Relaxed surfaces of VMo3N4 (P63mc)

Miller indices refer to the conventional cell with roughly a = 5.7 Å, c = 5.5 Å. A slab's termination, or an adsorbate's site, needn't be the most stable one. Unless it was free, the lattice is the bulk crystal's, which may come from another functional.

A (10-10) slab (18 Mo, 24 N and 6 V atoms, net moment 3 μB), relaxed in r2SCAN with the first 16 atoms held:
48
Lattice="5.5042 0 0 0 5.7364 0 0 0 28.6761" pbc="T T F"
N 1.341 1.399 12.258
N 1.341 4.338 12.258
Mo 2.752 2.868 12.925
V 0.004 0 13.066
V 2.756 0 13.066
Mo 0 2.868 13.206
N 4.093 1.399 13.873
N 4.093 4.338 13.873
N 1.341 0 14.681
N 1.515 2.868 14.721
Mo 0 1.556 15.479
Mo 0 4.18 15.479
Mo 2.752 1.312 15.62
Mo 2.752 4.424 15.62
N 4.267 0 16.377
N 4.093 2.868 16.418
N 1.409 1.469 7.49
N 1.409 4.267 7.49
Mo 2.552 0 7.929
V 0.127 2.868 8.226
Mo 5.45 0 8.277
V 2.689 2.868 8.322
N 4.104 1.485 8.788
N 4.104 4.252 8.788
N 1.525 0 9.775
N 1.333 2.868 9.779
Mo 5.488 1.33 10.505
Mo 5.488 4.407 10.505
Mo 2.758 1.531 10.642
Mo 2.758 4.205 10.642
N 4.099 0 11.45
N 4.264 2.868 11.401
N 1.35 1.475 17.225
N 1.35 4.261 17.225
Mo 2.757 0 17.931
V 0.027 2.868 17.973
V 2.766 2.868 18.143
Mo 0.017 0 18.174
N 4.127 1.48 18.789
N 4.127 4.256 18.789
N 1.297 2.868 19.629
N 1.494 0 19.724
Mo 5.47 1.277 20.437
Mo 2.778 1.624 20.44
Mo 2.778 4.113 20.44
Mo 5.47 4.46 20.437
N 4.099 0 21.182
N 4.183 2.868 21.186

A (21-30) slab (36 Mo, 48 N and 12 V atoms, net moment 4.5 μB), relaxed in r2SCAN with the first 41 atoms held:
96
Lattice="5.5042 0 0 0 15.1772 0 0 0 27.4186" pbc="T T F"
V 0.004 1.084 11.397
V 2.756 1.084 11.397
Mo 2.752 8.765 11.503
N 4.093 7.033 11.748
N 4.093 14.675 11.702
N 1.515 13.009 12.023
N 1.341 5.447 12.054
Mo 2.752 3.84 12.203
Mo 0 11.521 12.309
Mo 2.752 11.245 12.362
Mo 0 3.748 12.469
N 4.093 2.141 12.618
N 4.267 9.757 12.649
N 1.341 0.555 12.923
N 1.341 8.091 12.969
Mo 0 14.001 13.168
V 0.004 6.505 13.275
V 2.756 6.505 13.275
Mo 2.752 14.185 13.381
N 4.093 4.918 13.58
N 4.093 12.454 13.626
N 1.515 3.252 13.9
N 1.341 10.868 13.931
Mo 2.752 9.261 14.08
Mo 2.752 1.488 14.24
Mo 0 1.764 14.187
Mo 0 9.169 14.346
N 4.267 0 14.526
N 4.093 7.562 14.496
N 1.341 5.976 14.801
N 1.341 13.511 14.847
Mo 0 4.244 15.046
V 0.004 11.925 15.152
V 2.756 11.925 15.152
Mo 2.752 4.428 15.259
N 4.093 2.697 15.504
N 4.093 10.339 15.457
N 1.341 1.111 15.809
N 1.515 8.673 15.778
Mo 2.752 14.681 15.958
Mo 0 7.185 16.064
N 1.333 14.465 7.551
Mo 0.092 12.89 7.899
Mo 2.753 12.956 7.936
N 4.156 11.511 8.225
N 1.392 11.437 8.324
N 1.417 2.094 8.424
Mo 2.693 0.34 8.625
Mo 0.019 0.664 8.764
N 4.223 14.093 8.89
N 1.339 4.812 9.36
Mo 0.021 3.028 9.555
V 2.843 10.843 9.61
Mo 2.704 3.352 9.662
V 5.438 10.886 9.681
N 4.03 1.597 9.869
N 4.165 9.404 9.966
N 1.375 0.024 10.243
N 1.455 7.537 10.263
Mo 2.75 13.607 10.402
Mo 2.712 5.787 10.493
Mo 0.036 6.108 10.579
Mo 5.49 13.562 10.551
N 4.237 4.351 10.739
N 4.082 11.936 10.792
N 1.346 10.315 10.985
N 1.362 2.639 11.142
Mo 5.497 8.573 11.188
Mo 2.731 6.925 16.111
Mo 5.477 14.61 16.331
N 4.273 5.443 16.37
N 4.055 12.97 16.381
N 1.369 11.373 16.616
V 2.874 2.157 16.877
V 5.434 2.244 16.857
N 1.396 3.665 16.862
Mo 5.488 9.737 16.928
N 4.164 0.642 17.15
Mo 2.752 9.83 17.059
N 4.081 8.132 17.316
N 1.45 13.98 17.567
Mo 2.765 4.954 17.8
N 1.356 6.525 17.76
Mo 0.025 12.516 17.76
N 4.149 3.284 18.032
Mo 5.379 4.824 18.004
Mo 2.69 12.264 18.003
N 4.224 10.849 18.279
V 5.44 7.547 18.735
V 2.849 7.554 18.839
N 4.156 6.077 19.014
N 1.331 11.675 19.38
Mo 0.099 10.071 19.643
Mo 2.754 10.14 19.592
N 1.391 8.572 19.8
N 4.157 8.69 19.865

A (10-11) slab (18 Mo, 24 N and 6 V atoms, net moment 4 μB), relaxed in r2SCAN with the first 16 atoms held:
48
Lattice="5.7364 0 0 2.8682 7.4146 0 0 0 24.5458" pbc="T T F"
N 4.338 6.583 10.978
N 7.135 6.583 10.978
V 2.868 0.76 11.326
Mo 5.736 0.663 11.428
Mo 4.424 4.418 11.376
Mo 7.049 4.418 11.376
N 1.469 2.294 11.623
N 4.267 2.294 11.623
N 2.868 4.878 12.867
N 5.736 5.034 12.953
Mo 5.736 2.895 13.063
Mo 4.18 6.555 13.116
Mo 7.292 6.555 13.116
V 2.868 2.803 13.17
N 2.868 0.671 13.421
N 5.736 0.772 13.568
N 1.406 2.589 7.365
N 4.331 2.589 7.365
Mo 1.372 0.326 7.735
Mo 4.365 0.326 7.735
Mo 2.868 3.905 7.765
V 5.736 4.078 7.783
N 4.353 5.66 7.914
N 7.12 5.66 7.914
N 2.868 0.814 9.209
N 5.736 0.927 9.209
Mo 2.868 6.231 9.288
Mo 1.553 2.494 9.413
Mo 4.184 2.494 9.413
V 5.736 6.184 9.424
N 5.736 4.004 9.735
N 2.868 4.11 9.859
N 1.493 3.235 14.67
N 4.244 3.235 14.67
V 2.868 4.76 15.016
Mo 5.736 4.711 15.128
Mo 1.516 1.065 15.158
Mo 4.221 1.065 15.158
N 4.265 6.342 15.298
N 7.208 6.342 15.298
N 5.736 1.524 16.594
N 2.868 1.66 16.682
Mo 1.4 3.345 16.722
Mo 4.336 3.345 16.722
V 2.868 6.88 16.662
Mo 5.736 6.958 16.688
N 2.868 4.681 17.082
N 5.736 4.788 17.199

A (30-31) slab (42 Mo, 56 N and 14 V atoms, net moment 6.5 μB), relaxed in r2SCAN with the first 44 atoms held:
112
Lattice="5.7364 0 0 2.8682 17.2437 0 0 0 26.4069" pbc="T T F"
Mo 5.736 6.516 11.052
Mo 4.18 15.117 11.12
Mo 7.292 15.117 11.12
V 2.868 6.479 11.188
N 4.267 10.627 11.593
N 7.206 10.627 11.593
N 2.868 13.495 11.612
N 5.736 13.673 11.623
Mo 1.556 0.468 12.047
Mo 4.18 0.468 12.047
V 2.868 9.114 11.981
Mo 5.736 9.07 12.115
N 2.868 4.659 12.327
N 1.469 7.527 12.347
N 4.267 7.527 12.347
N 5.736 4.813 12.416
Mo 5.736 11.786 12.638
Mo 1.312 3.144 12.705
Mo 4.424 3.144 12.705
V 2.868 11.75 12.774
N 5.736 1.523 13.198
N 2.868 1.7 13.209
N 4.267 15.898 13.179
N 7.206 15.898 13.179
Mo 1.556 5.739 13.633
Mo 4.18 5.739 13.633
V 2.868 14.385 13.567
Mo 5.736 14.341 13.7
N 2.868 9.929 13.913
N 4.267 12.797 13.932
N 7.206 12.797 13.932
N 5.736 10.084 14.002
Mo 5.736 17.057 14.224
Mo 4.424 8.415 14.291
Mo 7.049 8.415 14.291
V 2.868 17.02 14.36
N 1.399 3.925 14.764
N 4.338 3.925 14.764
N 5.736 6.793 14.784
N 2.868 6.971 14.795
V 5.736 2.412 15.153
Mo 4.18 11.01 15.219
Mo 7.292 11.01 15.219
Mo 2.868 2.368 15.286
Mo 1.439 1.648 7.485
Mo 4.297 1.648 7.485
N 5.736 6.018 7.803
N 2.868 6.099 7.802
N 5.736 2.988 8.176
Mo 1.575 4.575 8.151
Mo 4.162 4.575 8.151
N 2.868 2.89 8.328
N 4.348 17.203 8.489
N 7.125 17.203 8.489
Mo 1.296 7.145 8.912
Mo 4.441 7.145 8.912
Mo 2.868 15.653 9.031
V 5.736 15.755 9.043
N 4.348 14.265 9.223
N 7.125 14.265 9.223
N 5.736 11.264 9.315
N 2.868 11.402 9.323
Mo 5.736 1.152 9.481
V 2.868 1.159 9.572
Mo 4.116 9.851 9.676
Mo 7.357 9.851 9.676
N 1.488 5.357 10.049
N 4.248 5.357 10.049
N 2.868 8.199 10.04
N 5.736 8.401 10.004
V 2.868 3.831 10.313
Mo 4.456 12.484 10.33
Mo 7.017 12.484 10.33
Mo 5.736 3.796 10.414
N 1.475 2.24 10.74
N 4.261 2.24 10.74
N 5.736 16.62 10.778
N 2.868 16.767 10.839
N 1.38 0.834 15.516
N 4.357 0.834 15.516
N 2.868 15.261 15.56
N 5.736 15.362 15.59
Mo 2.868 5.037 15.863
Mo 4.374 13.72 15.911
Mo 7.098 13.72 15.911
V 5.736 5.035 16.064
N 5.736 12.087 16.301
N 2.868 12.26 16.34
V 5.736 7.653 16.524
N 4.355 9.156 16.451
N 7.118 9.156 16.451
Mo 2.868 7.446 16.879
Mo 4.26 16.354 16.866
Mo 7.213 16.354 16.866
N 1.398 6.235 16.977
N 4.339 6.235 16.977
N 5.736 3.199 17.092
N 2.868 3.33 17.136
Mo 1.474 1.84 17.309
Mo 4.263 1.84 17.309
Mo 2.868 10.309 17.355
V 5.736 10.466 17.423
N 5.736 0.311 17.942
N 2.868 0.253 17.965
V 5.736 12.916 18.108
N 4.353 14.481 18.129
N 7.12 14.481 18.129
Mo 2.868 12.768 18.324
N 4.332 11.477 18.484
N 7.14 11.477 18.484
V 5.736 15.766 18.788
Mo 2.868 15.722 18.86
